Relaxed surfaces of Bi3Pt3O11 (Pn-3)

Miller indices refer to the conventional cell with roughly a = 9.4 Å. A slab's termination, or an adsorbate's site, needn't be the most stable one. Unless it was free, the lattice is the bulk crystal's, which may come from another functional.

A (100) slab with Bi6O8 beyond the crystal's formula (18 Bi, 52 O and 12 Pt atoms), relaxed in r2SCAN:
82
Lattice="9.4099 0 0 0 9.4099 0 0 0 26.647" pbc="T T F"
O 3.25 1.332 7.266
O 1.455 3.373 7.266
Bi 1.023 1.414 7.869
Bi 3.682 3.291 7.869
O 0.738 6.956 8.297
O 3.967 7.159 8.297
Bi 0.084 4.762 8.573
Bi 4.621 9.353 8.573
O 5.335 2.336 8.951
O 8.78 2.369 8.951
O 2.231 5.061 9.382
O 2.474 9.054 9.382
Pt 2.352 7.057 9.474
O 2.352 2.352 9.583
Bi 5.453 5.987 9.79
Bi 8.662 8.128 9.79
O 7.973 6.074 9.918
O 6.142 8.041 9.918
O 4.375 0.761 10.826
O 0.33 3.944 10.826
O 7.018 1.001 10.925
Pt 8.548 2.325 10.926
Pt 5.567 2.379 10.926
O 7.096 3.704 10.925
O 0.953 7.064 10.941
O 3.752 7.051 10.941
O 0.403 0.759 11.023
Pt 2.398 0.864 10.993
Pt 2.307 3.841 10.993
O 4.302 3.946 11.023
O 6.044 6.122 11.92
O 8.071 7.993 11.92
Bi 8.179 5.647 12.088
Bi 5.936 8.468 12.088
O 2.352 2.352 12.331
Pt 2.352 7.057 12.46
O 2.376 5.064 12.557
O 2.329 9.051 12.557
O 8.594 2.29 12.935
O 5.521 2.415 12.935
Bi 0 0 13.323
Bi 4.705 4.705 13.323
O 3.889 6.995 13.712
O 0.816 7.12 13.712
O 7.081 0.359 14.09
O 7.034 4.346 14.09
Pt 7.057 2.352 14.187
O 7.057 7.057 14.316
Bi 3.474 0.942 14.559
Bi 1.231 3.763 14.559
O 1.339 1.417 14.727
O 3.366 3.288 14.727
O 5.108 5.464 15.624
O 9.007 8.651 15.624
O 8.457 2.346 15.706
O 5.658 2.359 15.706
Pt 7.103 5.569 15.654
O 2.314 5.706 15.722
Pt 3.843 7.03 15.721
Pt 0.862 7.084 15.721
O 2.391 8.409 15.722
Pt 7.012 8.546 15.654
O 9.08 5.466 15.821
O 5.035 8.649 15.821
O 3.268 1.369 16.729
O 1.437 3.336 16.729
Bi 0.748 1.282 16.857
Bi 3.957 3.423 16.857
O 7.057 7.057 17.063
Pt 7.057 2.352 17.173
O 6.936 0.356 17.265
O 7.179 4.349 17.265
O 0.63 7.041 17.696
O 4.075 7.074 17.696
Bi 4.789 0.057 18.074
Bi 9.326 4.648 18.074
O 5.443 2.251 18.35
O 8.672 2.454 18.35
Bi 5.728 6.119 18.778
Bi 8.387 7.996 18.778
O 7.955 6.037 19.381
O 6.16 8.078 19.381

A (100) slab with Bi8O12 beyond the crystal's formula (32 Bi, 100 O and 24 Pt atoms), relaxed in r2SCAN:
156
Lattice="9.4099 0 0 0 18.8198 0 0 0 26.647" pbc="T T F"
O 1.329 15.57 7.26
O 3.365 17.377 7.263
Bi 3.293 15.142 7.85
Bi 1.398 17.794 7.856
O 7.079 5.463 8.348
O 7.063 8.646 8.348
O 7.146 14.845 8.295
O 6.948 18.089 8.295
Bi 9.358 14.189 8.56
Bi 4.732 18.746 8.567
Bi 0.067 4.764 8.761
Bi 4.66 9.357 8.757
O 2.337 0.61 8.968
O 2.664 10.234 9.032
O 2.362 13.501 8.95
O 2.058 3.878 9.052
O 9.06 6.923 9.429
O 5.077 7.184 9.411
O 9.044 16.345 9.366
O 5.05 16.59 9.379
Pt 7.067 7.055 9.51
Pt 7.048 16.467 9.462
O 2.346 16.464 9.579
Bi 5.942 4.058 9.716
O 2.361 7.057 9.69
Bi 8.181 10.061 9.712
Bi 8.112 0.737 9.775
Bi 5.994 13.363 9.779
O 6.085 1.464 9.893
O 8.096 3.374 9.873
O 6.033 10.742 9.879
O 8.029 12.661 9.898
O 0.761 14.442 10.796
O 3.925 18.484 10.812
Pt 2.301 0.845 10.944
O 3.668 2.292 10.927
O 0.769 5.081 10.934
O 3.958 9.037 10.92
Pt 2.38 10.298 10.943
O 1.039 11.813 10.902
Pt 2.397 13.268 10.925
O 7.038 15.068 10.923
O 7.065 17.87 10.925
O 0.974 2.368 11.04
Pt 2.339 3.815 10.963
O 3.923 5.063 11.026
O 7.01 5.658 10.975
Pt 3.834 7.039 10.982
Pt 0.897 7.083 10.993
O 7.117 8.451 10.97
O 0.795 9.055 11.026
O 3.734 11.757 11.016
O 3.957 14.524 11.046
Pt 0.85 16.415 10.981
Pt 3.832 16.509 10.991
O 0.738 18.405 11.039
O 7.968 1.349 11.907
O 6.098 3.379 11.903
O 8.021 10.737 11.898
O 6.149 12.766 11.908
Bi 5.615 1.251 12.043
Bi 8.393 3.477 12.124
Bi 8.5 12.863 12.055
Bi 5.745 10.642 12.158
O 2.332 16.451 12.326
O 2.377 7.075 12.358
Pt 7.041 16.465 12.443
Pt 7.073 7.06 12.485
O 5.052 16.448 12.55
O 9.038 16.475 12.545
O 5.088 6.994 12.56
O 9.051 7.134 12.567
O 2.393 13.308 12.927
O 2.295 0.809 12.954
O 2.476 3.897 12.976
O 2.25 10.21 12.951
Bi 0 0 13.323
Bi 4.704 4.717 13.314
Bi 0 9.41 13.323
Bi 4.706 14.103 13.333
O 7.017 5.512 13.72
O 7.16 8.61 13.696
O 6.934 14.923 13.671
O 7.115 18.011 13.693
O 0.372 2.345 14.101
O 4.358 2.372 14.097
O 0.359 11.686 14.08
O 4.322 11.826 14.087
Pt 2.369 2.355 14.204
Pt 2.337 11.76 14.162
O 7.078 2.368 14.321
O 7.033 11.744 14.289
Bi 3.665 8.178 14.489
Bi 1.017 15.342 14.523
Bi 0.91 5.957 14.592
Bi 3.795 17.569 14.604
O 3.261 6.054 14.739
O 1.389 8.083 14.749
O 3.312 15.441 14.744
O 1.441 17.471 14.74
O 8.672 0.415 15.608
O 5.453 4.296 15.601
O 5.676 7.063 15.631
O 8.615 9.765 15.621
O 5.487 13.757 15.621
O 8.436 16.452 15.607
O 2.345 0.949 15.722
Pt 5.578 2.311 15.656
Pt 8.56 2.404 15.666
O 2.372 3.752 15.724
Pt 7.013 5.552 15.722
O 8.371 7.007 15.745
Pt 7.03 8.522 15.704
O 5.452 9.783 15.727
O 2.293 10.369 15.676
Pt 8.513 11.737 15.654
Pt 5.576 11.781 15.665
O 2.4 13.162 15.672
O 8.641 13.738 15.713
Pt 7.071 15.005 15.684
O 5.741 16.527 15.72
Pt 7.109 17.974 15.703
O 5.485 0.336 15.835
O 8.649 4.378 15.851
O 1.381 6.159 16.749
O 3.377 8.078 16.768
O 1.313 15.446 16.774
O 3.325 17.356 16.754
Bi 3.416 5.456 16.868
Bi 1.229 8.759 16.935
Bi 3.468 14.762 16.931
Bi 1.298 18.083 16.872
O 7.049 11.762 16.957
O 7.064 2.356 17.068
Pt 2.343 11.765 17.137
Pt 2.362 2.352 17.185
O 4.333 11.636 17.236
O 0.35 11.896 17.218
O 4.36 2.23 17.268
O 0.366 2.474 17.281
O 6.746 8.586 17.615
O 7.352 14.942 17.595
O 7.048 5.319 17.697
O 7.073 18.21 17.679
Bi 4.75 9.463 17.889
Bi 9.343 14.056 17.886
Bi 4.678 0.074 18.08
Bi 0.052 4.631 18.087
O 2.347 10.173 18.299
O 2.331 13.357 18.299
O 2.462 0.731 18.352
O 2.264 3.975 18.352
Bi 8.012 1.026 18.791
Bi 6.117 3.677 18.797
O 6.045 1.443 19.384
O 8.081 3.25 19.387

A (100) slab with Bi8Pt2O14 beyond the crystal's formula (32 Bi, 102 O and 26 Pt atoms), relaxed in r2SCAN:
160
Lattice="9.4099 0 0 0 18.8198 0 0 0 26.647" pbc="T T F"
O 7.359 13.799 7.235
O 3.269 1.343 7.267
O 1.451 3.358 7.265
Bi 1.047 1.381 7.871
Bi 3.663 3.321 7.864
Pt 7.052 12.304 8.155
O 0.737 6.923 8.324
O 3.953 7.116 8.293
O 0.767 16.425 8.29
O 3.982 16.601 8.341
Bi 4.649 0.013 8.587
Bi 0.064 4.706 8.57
Bi 0.191 14.372 8.64
Bi 4.523 9.194 8.691
O 5.321 2.337 8.945
O 8.792 2.369 8.932
O 8.481 11.456 8.975
O 5.525 11.673 8.99
O 2.237 5.012 9.37
O 2.449 8.994 9.412
O 2.284 14.533 9.431
O 2.479 18.517 9.373
Pt 2.353 7 9.499
Pt 2.365 16.524 9.514
O 2.354 2.352 9.579
Bi 8.776 8.159 9.713
O 2.346 11.756 9.67
Bi 5.361 15.374 9.69
Bi 5.519 5.935 9.825
Bi 8.577 17.595 9.838
O 7.929 6.13 9.901
O 6.019 8.099 9.852
O 8.12 15.428 9.873
O 6.195 17.389 9.918
O 4.38 0.754 10.836
O 0.331 3.959 10.816
O 4.327 10.192 10.829
O 0.348 13.289 10.814
O 7.042 0.999 10.898
Pt 8.547 2.34 10.908
Pt 5.577 2.372 10.921
O 7.086 3.714 10.896
O 0.941 7.035 10.948
O 0.401 0.775 11.007
Pt 2.399 0.878 10.998
Pt 2.308 3.831 10.998
O 4.307 3.935 11.025
O 3.745 7.004 10.956
Pt 2.341 10.279 10.97
Pt 8.523 11.692 10.969
Pt 5.551 11.794 10.984
O 7.102 13.096 11.032
Pt 2.347 13.23 10.972
O 4.314 13.374 11.045
O 0.968 16.514 10.968
O 3.769 16.493 10.964
O 0.371 10.123 11.053
O 6.973 10.393 11.052
O 6.056 6.139 11.913
O 8.068 8.008 11.881
O 6.065 15.499 11.888
O 8.062 17.373 11.927
Bi 8.212 5.715 12.082
Bi 5.961 8.497 12.116
Bi 8.178 14.995 12.098
Bi 5.911 17.772 12.126
O 2.347 11.748 12.323
O 2.345 2.353 12.357
Pt 2.351 7.04 12.476
Pt 2.356 16.481 12.471
O 2.374 5.044 12.568
O 2.315 9.023 12.56
O 2.388 14.495 12.558
O 2.331 18.48 12.566
O 8.596 2.315 12.921
O 5.529 2.42 12.926
O 8.633 11.706 12.963
O 5.461 11.805 12.976
Bi 9.373 0.031 13.322
Bi 4.705 4.705 13.323
Bi 0.037 9.379 13.325
Bi 4.705 14.115 13.323
O 3.881 6.99 13.721
O 0.814 7.095 13.726
O 3.949 16.424 13.671
O 0.777 16.524 13.684
O 7.095 0.387 14.087
O 7.036 4.366 14.079
O 7.079 9.75 14.08
O 7.022 13.735 14.089
Pt 7.059 2.37 14.171
Pt 7.054 11.749 14.176
O 7.065 7.057 14.29
O 7.063 16.482 14.324
Bi 3.449 0.913 14.531
Bi 3.499 10.458 14.521
Bi 1.232 13.235 14.549
Bi 1.198 3.695 14.564
O 3.354 3.271 14.733
O 1.348 10.856 14.72
O 1.342 1.402 14.766
O 3.345 12.731 14.759
O 5.103 5.475 15.622
Pt 7.102 5.579 15.649
Pt 7.011 8.532 15.649
O 9.008 8.635 15.64
O 5.096 14.855 15.602
O 2.307 15.134 15.615
O 2.437 17.836 15.595
O 9.039 18.107 15.594
O 5.665 2.405 15.691
O 8.469 2.375 15.699
Pt 3.833 7.038 15.726
Pt 0.863 7.07 15.738
O 2.368 8.411 15.749
O 5.641 11.737 15.683
O 8.442 11.716 15.679
Pt 7.063 15 15.675
Pt 3.859 16.436 15.663
Pt 0.887 16.538 15.678
Pt 7.068 17.951 15.677
O 9.079 5.45 15.831
O 2.324 5.695 15.751
O 5.03 8.656 15.811
O 9.061 14.94 15.833
O 5.083 18.038 15.818
O 1.481 3.28 16.746
O 3.215 10.84 16.729
O 3.391 1.311 16.795
Bi 3.891 3.475 16.822
Bi 0.833 10.635 16.809
O 1.29 12.802 16.774
Bi 0.634 1.251 16.934
Bi 4.049 12.855 16.957
O 7.064 16.474 16.977
Pt 7.057 2.41 17.148
O 7.056 7.058 17.068
Pt 7.045 11.705 17.133
O 6.961 0.416 17.235
O 7.126 13.696 17.216
O 7.173 4.398 17.277
O 6.931 9.713 17.274
O 0.618 7.04 17.715
O 4.089 7.073 17.702
O 3.885 16.557 17.657
O 0.929 16.773 17.672
Bi 4.887 0.216 17.956
Bi 9.219 13.858 18.007
Bi 9.346 4.703 18.077
Bi 4.761 9.397 18.06
O 8.673 2.487 18.323
O 5.428 11.629 18.306
O 5.457 2.294 18.354
O 8.643 11.805 18.357
Pt 2.358 15.926 18.492
Bi 5.747 6.089 18.783
Bi 8.363 8.029 18.776
O 7.959 6.052 19.382
O 6.141 8.067 19.38
O 2.051 14.43 19.412

A (100) slab with Bi2O4 beyond the crystal's formula (14 Bi, 48 O and 12 Pt atoms), relaxed in r2SCAN:
74
Lattice="9.4099 0 0 0 9.4099 0 0 0 24.6022" pbc="T T F"
O 5.465 2.349 7.315
O 8.649 2.356 7.315
Bi 4.75 4.777 7.723
Bi 9.365 9.338 7.723
O 3.896 6.791 8.029
O 0.809 7.324 8.029
O 7.201 0.362 8.387
O 6.914 4.343 8.387
Pt 7.057 2.352 8.473
Bi 4.059 1.241 8.678
Bi 0.646 3.464 8.678
O 7.057 7.057 8.66
O 1.333 1.324 8.832
O 3.372 3.381 8.832
O 5.661 2.285 9.931
O 8.454 2.42 9.931
O 5.078 5.471 9.885
Pt 0.874 7.056 9.941
Pt 3.831 7.058 9.941
O 9.037 8.644 9.885
O 9.044 5.474 10.011
Pt 7.074 5.585 9.957
O 2.38 5.712 10
O 2.325 8.403 10
Pt 7.041 8.529 9.957
O 5.071 8.641 10.011
O 3.363 1.42 10.859
O 1.342 3.285 10.859
Bi 1.243 0.996 11.082
Bi 3.462 3.709 11.082
O 7.057 7.057 11.326
Pt 7.057 2.352 11.444
O 7 0.369 11.531
O 7.115 4.336 11.531
O 0.793 6.958 11.949
O 3.912 7.157 11.949
Bi 4.705 0 12.301
Bi 0 4.705 12.301
O 5.498 2.253 12.653
O 8.617 2.452 12.653
O 2.295 5.074 13.072
O 2.41 9.041 13.072
Pt 2.352 7.057 13.158
O 2.352 2.352 13.276
Bi 5.948 5.701 13.521
Bi 8.167 8.414 13.521
O 8.067 6.125 13.743
O 6.047 7.99 13.743
O 4.339 0.769 14.591
Pt 2.369 0.881 14.645
O 7.084 1.007 14.603
O 7.03 3.698 14.603
Pt 2.336 3.824 14.645
O 0.366 3.936 14.591
O 0.373 0.766 14.717
Pt 5.579 2.352 14.661
Pt 8.536 2.353 14.661
O 4.332 3.939 14.717
O 0.956 6.99 14.671
O 3.749 7.125 14.671
O 6.038 6.029 15.771
O 8.077 8.086 15.771
O 2.352 2.352 15.942
Bi 8.764 5.946 15.924
Bi 5.351 8.169 15.924
Pt 2.352 7.057 16.13
O 2.496 5.067 16.216
O 2.209 9.048 16.216
O 8.601 2.086 16.573
O 5.514 2.619 16.573
Bi 0.045 0.072 16.879
Bi 4.66 4.633 16.879
O 0.76 7.054 17.287
O 3.944 7.061 17.287

A (100) slab with Bi4O8 beyond the crystal's formula (28 Bi, 96 O and 24 Pt atoms), relaxed in r2SCAN:
148
Lattice="9.4099 0 0 0 18.8198 0 0 0 26.647" pbc="T T F"
O 7.053 5.467 8.337
O 7.06 8.651 8.339
O 7.055 14.875 8.338
O 7.063 18.058 8.337
Bi 0.075 4.75 8.744
Bi 4.634 9.366 8.749
Bi 0.073 14.159 8.747
Bi 4.632 18.776 8.744
O 2.62 0.81 9.051
O 2.086 3.895 9.051
O 2.622 10.222 9.052
O 2.086 13.304 9.052
O 9.05 6.914 9.41
O 5.067 7.2 9.41
O 9.048 16.323 9.409
O 5.067 16.612 9.409
Pt 7.058 7.059 9.496
Pt 7.058 16.467 9.495
Bi 8.169 0.644 9.699
Bi 5.947 4.061 9.697
O 2.353 7.059 9.684
Bi 8.17 10.058 9.703
Bi 5.945 13.469 9.703
O 2.352 16.468 9.683
O 6.029 1.331 9.853
O 8.087 3.373 9.853
O 6.029 10.743 9.856
O 8.087 12.782 9.856
O 0.768 5.079 10.909
O 3.939 9.037 10.91
O 0.767 14.488 10.909
O 3.938 18.448 10.908
Pt 2.352 0.874 10.963
O 3.698 2.325 11.023
O 1.008 2.381 11.022
Pt 2.354 3.832 10.964
O 3.937 5.071 11.033
O 6.991 5.661 10.953
Pt 3.826 7.042 10.981
Pt 0.881 7.074 10.981
O 7.127 8.454 10.955
O 0.77 9.044 11.033
Pt 2.353 10.284 10.964
O 3.698 11.736 11.023
O 1.008 11.789 11.022
Pt 2.354 13.242 10.964
O 3.936 14.482 11.035
O 6.99 15.07 10.954
Pt 0.88 16.483 10.98
Pt 3.825 16.452 10.98
O 7.125 17.863 10.953
O 0.769 18.453 11.033
O 7.99 1.343 11.88
O 6.125 3.363 11.88
O 7.991 10.754 11.882
O 6.124 12.772 11.882
Bi 5.702 1.242 12.102
Bi 8.415 3.462 12.102
Bi 5.703 10.654 12.108
Bi 8.411 12.875 12.106
O 2.352 16.469 12.349
O 2.354 7.058 12.35
Pt 7.058 7.057 12.467
Pt 7.057 16.467 12.467
O 5.075 6.998 12.554
O 9.042 7.115 12.554
O 5.073 16.41 12.553
O 9.041 16.525 12.553
O 2.253 0.792 12.972
O 2.453 3.913 12.972
O 2.253 10.203 12.972
O 2.449 13.323 12.972
Bi 0 0 13.323
Bi 4.708 4.701 13.321
Bi 0 9.41 13.323
Bi 4.701 14.118 13.326
O 6.96 5.496 13.675
O 7.157 8.617 13.675
O 6.957 14.906 13.675
O 7.157 18.028 13.675
O 0.369 2.295 14.094
O 4.336 2.41 14.094
O 0.368 11.705 14.093
O 4.335 11.822 14.093
Pt 2.353 2.353 14.18
Pt 2.352 11.763 14.18
O 7.058 2.351 14.298
O 7.056 11.762 14.297
Bi 0.998 5.945 14.541
Bi 3.707 8.166 14.539
Bi 0.995 15.358 14.545
Bi 3.708 17.578 14.545
O 3.286 6.048 14.765
O 1.419 8.066 14.765
O 3.285 15.457 14.766
O 1.42 17.477 14.767
O 8.641 0.367 15.614
O 5.474 4.337 15.612
O 8.402 7.03 15.625
O 5.712 7.083 15.624
O 8.64 9.776 15.614
O 5.473 13.748 15.613
O 8.402 16.439 15.625
O 5.712 16.495 15.624
O 5.472 0.372 15.739
O 2.285 0.956 15.693
Pt 8.53 2.336 15.667
Pt 5.585 2.367 15.667
O 2.42 3.75 15.693
O 8.643 4.332 15.738
Pt 7.056 5.578 15.683
Pt 7.057 8.535 15.683
O 5.471 9.783 15.737
O 2.283 10.365 15.692
Pt 8.528 11.746 15.666
Pt 5.584 11.778 15.666
O 2.418 13.159 15.693
O 8.642 13.741 15.738
Pt 7.056 14.988 15.683
Pt 7.058 17.946 15.684
O 1.323 6.038 16.791
O 3.381 8.077 16.791
O 1.323 15.446 16.794
O 3.381 17.488 16.794
Bi 3.465 5.351 16.944
Bi 1.24 8.762 16.944
Bi 3.463 14.759 16.95
Bi 1.241 18.176 16.948
O 7.058 2.352 16.964
O 7.056 11.761 16.963
O 4.343 2.208 17.238
Pt 2.352 2.353 17.152
O 0.361 2.497 17.238
O 4.343 11.62 17.237
Pt 2.352 11.761 17.151
O 0.36 11.906 17.237
O 7.324 5.516 17.595
O 6.788 8.598 17.595
O 7.324 14.925 17.596
O 6.79 18.01 17.596
Bi 4.778 0.044 17.903
Bi 9.337 4.661 17.9
Bi 4.776 9.454 17.898
Bi 9.335 14.07 17.903
O 2.347 0.762 18.31
O 2.355 3.945 18.309
O 2.349 10.169 18.308
O 2.357 13.353 18.31

A (100) slab with Bi8O10 beyond the crystal's formula (32 Bi, 98 O and 24 Pt atoms), relaxed in r2SCAN:
154
Lattice="9.4099 0 0 0 18.8198 0 0 0 26.647" pbc="T T F"
O 3.353 17.383 7.249
O 1.319 15.57 7.257
Bi 3.291 15.181 7.849
Bi 1.397 17.827 7.861
O 6.933 8.646 8.319
O 7.134 14.855 8.285
O 6.949 18.101 8.288
O 7.083 5.434 8.363
Bi 9.368 14.214 8.547
Bi 4.75 18.77 8.57
Bi 0.088 4.752 8.744
Bi 4.914 9.24 8.766
O 2.332 13.477 8.921
O 2.338 0.621 8.966
O 2.077 3.894 9.057
O 9.075 6.92 9.413
O 5.091 7.167 9.437
O 9.044 16.352 9.359
O 5.052 16.609 9.367
Pt 7.091 7.033 9.53
Pt 7.049 16.482 9.453
O 2.348 16.466 9.563
Bi 5.95 4.039 9.707
O 2.345 7.125 9.681
Bi 8.13 0.752 9.782
Bi 8.203 10.131 9.815
Bi 6.009 13.408 9.752
O 6.088 1.469 9.885
O 8.107 3.365 9.875
O 6.05 10.726 9.881
O 8.027 12.635 9.911
O 0.751 14.443 10.794
O 3.935 18.499 10.809
Pt 2.308 0.854 10.948
O 3.677 2.303 10.943
O 0.772 5.085 10.931
O 3.931 9.056 10.854
O 3.714 11.748 10.899
O 1.023 11.804 10.885
Pt 2.382 13.272 10.894
O 7.044 15.066 10.906
O 7.067 17.88 10.915
O 0.974 2.373 11.043
Pt 2.341 3.823 10.971
O 3.918 5.078 11.037
O 7.084 5.672 11.002
Pt 0.882 7.084 11
Pt 3.811 7.057 10.99
O 7.114 8.448 10.98
O 0.76 9.068 11.032
Pt 2.344 10.318 10.987
O 3.946 14.53 10.996
Pt 0.852 16.418 10.975
Pt 3.831 16.522 10.977
O 0.74 18.409 11.026
O 7.969 1.354 11.903
O 6.116 3.386 11.896
O 7.985 10.761 11.909
O 6.129 12.775 11.891
Bi 5.621 1.253 12.048
Bi 8.426 3.479 12.115
Bi 8.432 12.911 12.107
Bi 5.68 10.684 12.168
O 2.338 16.454 12.315
O 2.365 7.095 12.374
Pt 7.042 16.471 12.433
Pt 7.057 7.05 12.506
O 5.05 16.464 12.54
O 9.041 16.473 12.54
O 5.066 6.988 12.582
O 9.043 7.111 12.604
O 2.353 10.191 12.949
O 2.41 13.317 12.912
O 2.304 0.807 12.961
O 2.458 3.901 12.992
Bi 0 0 13.323
Bi 4.722 4.683 13.303
Bi 0 9.41 13.323
Bi 4.688 14.137 13.344
O 7 5.503 13.735
O 7.057 8.629 13.698
O 6.952 14.919 13.655
O 7.106 18.013 13.686
O 0.367 11.709 14.043
O 0.369 2.347 14.107
O 4.36 2.356 14.107
Pt 2.353 11.77 14.141
O 4.344 11.832 14.065
Pt 2.368 2.349 14.214
O 7.072 2.366 14.332
O 7.045 11.724 14.273
Bi 0.978 5.909 14.54
Bi 3.73 8.135 14.479
Bi 0.984 15.341 14.532
Bi 3.789 17.567 14.599
O 1.425 8.059 14.738
O 1.441 17.466 14.744
O 3.28 6.045 14.756
O 3.294 15.434 14.751
O 8.669 0.41 15.621
O 8.65 9.752 15.615
Pt 8.528 11.736 15.647
O 2.326 13.148 15.645
O 5.492 13.742 15.61
O 8.436 16.447 15.604
O 2.343 0.94 15.732
Pt 5.579 2.298 15.67
Pt 8.558 2.402 15.672
O 2.366 3.754 15.741
O 5.464 4.289 15.651
O 5.696 7.072 15.748
Pt 7.066 8.502 15.66
O 2.296 10.372 15.667
Pt 5.598 11.763 15.657
O 8.638 13.735 15.715
Pt 7.069 14.997 15.676
O 5.733 16.517 15.704
Pt 7.102 17.966 15.699
O 5.475 0.321 15.838
Pt 7.028 5.548 15.753
O 8.387 7.016 15.762
O 5.479 9.764 15.793
O 8.659 4.377 15.853
O 1.383 6.184 16.736
O 3.36 8.094 16.766
Bi 1.207 8.689 16.832
O 1.303 15.455 16.772
O 3.322 17.35 16.762
Bi 3.401 5.412 16.895
Bi 3.46 14.781 16.94
Bi 1.28 18.068 16.865
O 7.065 11.695 16.965
O 7.062 2.354 17.084
Pt 2.319 11.787 17.117
Pt 2.361 2.337 17.194
O 4.319 11.653 17.21
O 0.334 11.9 17.234
O 4.358 2.211 17.28
O 0.366 2.467 17.288
O 7.333 14.925 17.59
O 7.078 5.343 17.726
O 7.072 18.199 17.681
Bi 4.496 9.579 17.881
Bi 9.322 14.068 17.903
Bi 4.66 0.05 18.077
Bi 0.042 4.606 18.1
O 2.477 10.174 18.328
O 2.327 13.386 18.284
O 2.461 0.719 18.359
O 2.276 3.965 18.362
Bi 8.013 0.993 18.786
Bi 6.119 3.639 18.798
O 6.057 1.437 19.398
O 8.091 3.25 19.39

A (100) slab with Bi4Pt2O10 beyond the crystal's formula (28 Bi, 98 O and 26 Pt atoms), relaxed in r2SCAN:
152
Lattice="9.4099 0 0 0 18.8198 0 0 0 25.6066" pbc="T T F"
O 4.389 11.491 6.701
Pt 2.89 11.771 7.615
O 7.105 5.419 7.844
O 7.029 8.626 7.811
O 7.097 14.88 7.799
O 7.02 18.106 7.818
Bi 4.968 9.228 8.148
Bi 0.081 4.725 8.227
Bi 9.184 14.289 8.178
Bi 4.617 18.807 8.209
O 2.074 10.325 8.441
O 2.603 0.826 8.536
O 2.109 3.899 8.546
O 2.235 13.287 8.456
O 9.091 6.899 8.881
O 5.117 7.132 8.927
O 9.002 16.364 8.891
O 5.025 16.63 8.859
Pt 7.111 7.006 9.016
Pt 7.003 16.509 8.98
O 2.347 16.467 9.144
Bi 8.156 0.669 9.177
Bi 5.956 4.036 9.193
O 2.355 7.063 9.17
Bi 5.901 13.426 9.214
O 6.018 1.373 9.331
O 8.095 3.342 9.347
Bi 8.235 10.074 9.25
O 6.071 10.713 9.347
O 8.05 12.781 9.323
O 3.908 9.056 10.299
O 0.763 14.49 10.305
Pt 2.347 0.879 10.449
O 0.777 5.073 10.403
Pt 2.305 10.295 10.434
Pt 2.369 13.256 10.45
O 6.962 15.08 10.412
Pt 0.875 16.484 10.444
Pt 3.813 16.463 10.447
O 7.057 17.89 10.436
O 3.928 18.455 10.381
O 3.701 2.325 10.515
O 1.008 2.388 10.513
Pt 2.359 3.834 10.457
O 3.938 5.083 10.533
O 7.07 5.638 10.477
Pt 0.888 7.062 10.469
Pt 3.826 7.055 10.468
O 7.139 8.434 10.452
O 0.733 9.036 10.515
O 3.692 11.728 10.488
O 0.98 11.821 10.509
O 3.951 14.493 10.505
O 0.767 18.455 10.518
O 6.115 12.751 11.341
O 7.986 1.335 11.365
O 6.128 3.361 11.374
O 7.985 10.764 11.354
Bi 5.694 1.231 11.579
Bi 8.427 3.452 11.597
Bi 5.667 10.635 11.586
Bi 8.414 12.879 11.605
O 2.359 7.088 11.846
O 2.335 16.449 11.816
Pt 7.046 16.474 11.936
O 5.08 7.003 12.048
Pt 7.067 7.048 11.976
O 5.062 16.424 12.028
O 9.031 16.525 12.016
O 9.053 7.098 12.063
O 2.314 10.184 12.429
O 2.407 13.351 12.435
O 2.256 0.79 12.458
O 2.444 3.915 12.47
Bi 0 0 12.803
Bi 4.703 4.675 12.791
Bi 0 9.41 12.803
Bi 4.707 14.145 12.815
O 6.965 14.905 13.136
O 7.154 18.029 13.149
O 7.002 5.469 13.172
O 7.096 8.636 13.178
O 0.357 11.722 13.544
O 0.379 2.294 13.591
O 4.348 2.395 13.578
Pt 2.343 11.772 13.63
O 4.33 11.817 13.558
Pt 2.364 2.345 13.671
O 7.075 2.371 13.791
O 7.05 11.732 13.76
Bi 0.996 5.941 14.002
Bi 3.743 8.184 14.02
Bi 0.983 15.368 14.009
Bi 3.716 17.589 14.028
O 3.282 15.459 14.233
O 1.423 17.485 14.242
O 3.295 6.069 14.265
O 1.425 8.056 14.253
O 8.643 0.365 15.089
O 5.459 4.327 15.101
O 8.43 6.999 15.098
O 5.718 7.092 15.119
O 8.677 9.784 15.092
Pt 5.584 11.765 15.139
Pt 8.522 11.758 15.138
O 2.339 13.181 15.13
O 5.472 13.737 15.074
Pt 7.051 14.986 15.15
O 8.402 16.432 15.093
O 5.709 16.494 15.092
O 5.482 0.365 15.225
O 2.353 0.929 15.171
Pt 8.535 2.336 15.163
Pt 5.597 2.356 15.16
O 2.448 3.74 15.194
Pt 7.041 5.564 15.157
Pt 7.105 8.525 15.173
O 2.27 10.386 15.155
O 8.633 13.747 15.203
Pt 7.063 17.941 15.157
O 8.646 4.329 15.302
O 5.502 9.764 15.308
O 1.36 6.039 16.283
O 3.339 8.107 16.26
O 1.315 15.478 16.26
O 3.392 17.447 16.276
Bi 3.509 5.394 16.392
Bi 1.175 8.746 16.356
O 7.055 11.757 16.436
Bi 3.454 14.784 16.414
Bi 1.254 18.151 16.43
O 7.063 2.353 16.462
Pt 2.407 2.311 16.626
Pt 2.299 11.813 16.591
O 4.385 2.19 16.747
O 0.408 2.455 16.716
O 4.293 11.688 16.68
O 0.319 11.92 16.725
O 7.301 14.921 17.061
O 6.807 17.994 17.071
O 7.175 5.532 17.151
O 7.336 8.495 17.165
Bi 4.793 0.013 17.398
Bi 0.226 4.531 17.429
Bi 9.329 14.095 17.38
Bi 4.442 9.592 17.459
O 2.39 0.714 17.789
O 2.313 3.94 17.808
O 2.381 10.194 17.796
O 2.304 13.401 17.762
Pt 6.52 7.049 17.992
O 5.02 7.329 18.906
